Relaxed structures: Cu2ZnGeS4

In Cu2ZnGeS4, one Cu atom in 10 (site 1 of 2) was replaced by Hf, Ta or Re. All runs used one cell of 40 atoms, in which the atoms and the lattice relaxed.

Cu2ZnGeS4 (I-4), relaxed in HSEsol:
{"group": "I-4", "cell": {"a": 5.286, "c": 10.452}, "sites": [["Cu", "2a", 0, 0, 0], ["Cu", "2c", 0, 0.5, 0.25], ["Ge", "2d", 0, 0.5, 0.75], ["S", "8g", 0.2409, 0.747, 0.8724], ["Zn", "2b", 0, 0, 0.5]]}

Hf substituting for Cu (site 1 of 2) in Cu2ZnGeS4 (I-4), 1 in 10, relaxed in r2SCAN:
40
Lattice="2.6907 7.9991 -5.3259 7.9903 -2.6532 -5.3469 -2.7549 -8.052 -5.4374" pbc="T T T"
Cu 5.236 -2.66 -13.419
Ge 7.883 0.085 -13.32
S 3.894 -4.134 -12.197
S 6.579 -1.324 -12.094
S 9.29 1.31 -12.035
Cu 5.248 -5.378 -10.82
Zn 2.531 -2.822 -10.835
Zn 7.814 2.623 -10.787
Zn 7.902 -2.741 -10.728
Cu 5.227 -0.039 -10.749
Hf 0.165 -0.1 -10.538
S 3.76 -1.367 -9.612
S 6.507 -4.051 -9.481
S 3.96 -6.586 -9.356
S 1.181 -4.12 -9.447
S 6.587 1.23 -9.343
S 1.462 1.456 -9.168
S 9.285 3.916 -9.24
Cu 2.574 -5.302 -8.062
Ge 5.283 -2.478 -8.108
Cu 8.093 0.01 -8.091
Ge 5.315 2.609 -8.06
Ge 0.009 -2.794 -8.02
Cu 2.679 -0.124 -8.036
S 1.278 -6.714 -6.813
S -1.384 -4.04 -6.78
S 3.907 -3.991 -6.779
S 3.923 6.576 -6.823
S 1.305 -1.43 -6.741
S 4.031 1.284 -6.722
S 7.069 -1.134 -6.354
Zn 0.064 -5.305 -5.463
Cu 2.679 -2.686 -5.381
Cu 2.659 2.617 -5.413
Zn 5.409 0.087 -5.242
S 4.009 -1.358 -4.087
S 1.315 1.314 -4.109
S 1.344 -4.007 -4.01
Cu -0.178 -2.709 -2.812
Ge 2.704 0.034 -2.779

Hf substituting for Cu (site 1 of 2) in Cu2ZnGeS4 (I-4), 1 in 10, relaxed in PBEsol:
40
Lattice="2.6632 7.9462 -5.3063 7.9125 -2.637 -5.3274 -2.7126 -7.9919 -5.3999" pbc="T T T"
Cu 5.203 -2.643 -13.348
Ge 7.797 0.098 -13.251
S 6.513 -6.662 -12.055
S 3.9 -4.086 -12.125
S 6.492 -1.327 -12.015
Cu 5.213 -5.336 -10.76
Zn 2.521 -2.787 -10.79
Zn 7.826 -2.722 -10.675
Cu 5.186 -0.026 -10.691
Zn 7.764 2.608 -10.725
Hf 0.247 -0.132 -10.476
S 3.692 -1.294 -9.568
S 1.198 -4.098 -9.415
S 6.449 -4.023 -9.415
S 3.914 -6.517 -9.333
S 6.543 1.197 -9.308
S 9.183 3.918 -9.223
S 1.464 1.479 -9.121
Ge 5.226 -2.439 -8.057
Cu 2.565 -5.249 -8.033
Ge 0.01 -2.769 -7.975
Cu 2.612 -0.101 -7.984
Cu 8.002 -0.012 -8.04
Ge 5.265 2.588 -8.026
S 3.911 6.519 -6.857
S 1.308 -6.651 -6.775
S 3.872 -3.962 -6.731
S 1.316 -1.406 -6.677
S 3.971 1.254 -6.684
S 1.324 3.954 -6.642
S 6.996 -1.2 -6.35
Zn 0.065 -5.266 -5.442
Cu 2.645 2.596 -5.391
Cu 2.653 -2.671 -5.345
Zn 5.37 0.062 -5.239
S 3.981 -1.368 -4.07
S 1.299 1.327 -4.094
S 1.326 -3.961 -4.004
Cu -0.17 -2.705 -2.8
Ge 2.693 0.047 -2.779

Ta substituting for Cu (site 1 of 2) in Cu2ZnGeS4 (I-4), 1 in 10, spin-polarized, relaxed in r2SCAN:
{"group": "C2", "cell": {"a": 16.892, "b": 10.734, "c": 11.873, "beta": 134.62}, "sites": [["Cu", "2b", 0, 0.7485, 0.5], ["Cu", "4c", 0.1031, 0.5018, 0.4049], ["Cu", "4c", 0.1096, 0.2565, 0.9134], ["Cu", "4c", 0.1999, 0.0057, 0.7988], ["Cu", "4c", 0.2006, 0.7504, 0.3062], ["Ge", "2b", 0, 0.2533, 0.5], ["Ge", "4c", 0.0982, 0.7439, 0.8906], ["Ge", "4c", 0.1985, 0.2557, 0.3054], ["S", "4c", 0.0265, 0.1143, 0.1774], ["S", "4c", 0.0446, 0.3717, 0.6965], ["S", "4c", 0.0501, 0.6279, 0.2044], ["S", "4c", 0.0578, 0.8722, 0.7042], ["S", "4c", 0.1467, 0.1312, 0.5978], ["S", "4c", 0.1478, 0.6305, 0.5957], ["S", "4c", 0.1544, 0.3824, 0.1054], ["S", "4c", 0.1574, 0.8648, 0.1041], ["S", "4c", 0.2441, 0.8878, 0.4905], ["S", "4c", 0.2469, 0.6259, 0.9975], ["Ta", "2a", 0, 0.9861, 0], ["Zn", "2a", 0, 0.5, 0], ["Zn", "4c", 0.0919, 0.9977, 0.3971], ["Zn", "4c", 0.1892, 0.505, 0.7868]]}

Ta substituting for Cu (site 1 of 2) in Cu2ZnGeS4 (I-4), 1 in 10, spin-polarized, relaxed in PBEsol:
{"group": "C2", "cell": {"a": 16.77, "b": 10.676, "c": 11.825, "beta": 134.83}, "sites": [["Cu", "2b", 0, 0.7509, 0.5], ["Cu", "4c", 0.1012, 0.5, 0.4029], ["Cu", "4c", 0.1081, 0.2558, 0.9112], ["Cu", "4c", 0.1993, 0.0048, 0.799], ["Cu", "4c", 0.1995, 0.7489, 0.3049], ["Ge", "2b", 0, 0.2524, 0.5], ["Ge", "4c", 0.0992, 0.7439, 0.8931], ["Ge", "4c", 0.2014, 0.2558, 0.3059], ["S", "4c", 0.0335, 0.1211, 0.1849], ["S", "4c", 0.0461, 0.372, 0.6994], ["S", "4c", 0.0529, 0.6245, 0.207], ["S", "4c", 0.0561, 0.8739, 0.701], ["S", "4c", 0.1447, 0.6287, 0.5916], ["S", "4c", 0.1503, 0.1299, 0.602], ["S", "4c", 0.1542, 0.3813, 0.1029], ["S", "4c", 0.1556, 0.8697, 0.1083], ["S", "4c", 0.2464, 0.8854, 0.4914], ["S", "4c", 0.2487, 0.1231, 0.9992], ["Ta", "2a", 0, 0.9926, 0], ["Zn", "2a", 0, 0.5006, 0], ["Zn", "4c", 0.0942, 0.9974, 0.4], ["Zn", "4c", 0.1908, 0.5052, 0.788]]}

Re substituting for Cu (site 1 of 2) in Cu2ZnGeS4 (I-4), 1 in 10, relaxed in r2SCAN:
{"group": "I-4", "cell": {"a": 11.914, "c": 10.65}, "sites": [["Cu", "2d", 0, 0.5, 0.75], ["Cu", "8g", 0.0998, 0.6986, 0.4991], ["Cu", "8g", 0.1035, 0.197, 0.2495], ["Ge", "2c", 0, 0.5, 0.25], ["Ge", "8g", 0.1018, 0.2031, 0.7465], ["Re", "2a", 0, 0, 0], ["S", "8g", 0.0435, 0.853, 0.1229], ["S", "8g", 0.047, 0.3495, 0.3695], ["S", "8g", 0.0491, 0.8461, 0.6247], ["S", "8g", 0.0531, 0.3522, 0.8728], ["S", "8g", 0.2494, 0.2499, 0.1208], ["Zn", "2b", 0, 0, 0.5], ["Zn", "8g", 0.0972, 0.6959, 0.9991]]}

Re substituting for Cu (site 1 of 2) in Cu2ZnGeS4 (I-4), 1 in 10, relaxed in PBEsol:
{"group": "I-4", "cell": {"a": 11.826, "c": 10.609}, "sites": [["Cu", "2d", 0, 0.5, 0.75], ["Cu", "8g", 0.0995, 0.6985, 0.499], ["Cu", "8g", 0.1041, 0.1971, 0.2499], ["Ge", "2c", 0, 0.5, 0.25], ["Ge", "8g", 0.1021, 0.203, 0.7464], ["Re", "2a", 0, 0, 0], ["S", "8g", 0.0415, 0.8526, 0.1228], ["S", "8g", 0.0468, 0.3471, 0.3702], ["S", "8g", 0.051, 0.8461, 0.6238], ["S", "8g", 0.0532, 0.3542, 0.8737], ["S", "8g", 0.2473, 0.2497, 0.1195], ["Zn", "2b", 0, 0, 0.5], ["Zn", "8g", 0.0971, 0.6955, 0.9994]]}

Re substituting for Cu (site 1 of 2) in Cu2ZnGeS4 (I-4), 1 in 10, relaxed in HSE06:
{"group": "I-4", "cell": {"a": 12.014, "c": 10.632}, "sites": [["Cu", "2d", 0, 0.5, 0.75], ["Cu", "8g", 0.0989, 0.6992, 0.4997], ["Cu", "8g", 0.103, 0.1962, 0.2478], ["Ge", "2c", 0, 0.5, 0.25], ["Ge", "8g", 0.1016, 0.203, 0.7479], ["Re", "2a", 0, 0, 0], ["S", "8g", 0.0457, 0.8465, 0.627], ["S", "8g", 0.0473, 0.3521, 0.3683], ["S", "8g", 0.0486, 0.8545, 0.1225], ["S", "8g", 0.053, 0.3489, 0.8723], ["S", "8g", 0.2474, 0.2489, 0.6229], ["Zn", "2b", 0, 0, 0.5], ["Zn", "8g", 0.0982, 0.6962, 0.9988]]}
